Relaxed crystal structures

Cr2AgC (P-6m2), relaxed in r2SCAN:
{"group": "P-6m2", "cell": {"a": 2.902, "c": 13.826}, "sites": [["Cr", "1a", 0, 0, 0], ["C", "2h", "1/3", "2/3", 0.0882], ["Cr", "2i", "2/3", "1/3", 0.163], ["Ag", "2g", 0, 0, 0.3315], ["Cr", "1d", "1/3", "2/3", 0.5]]}
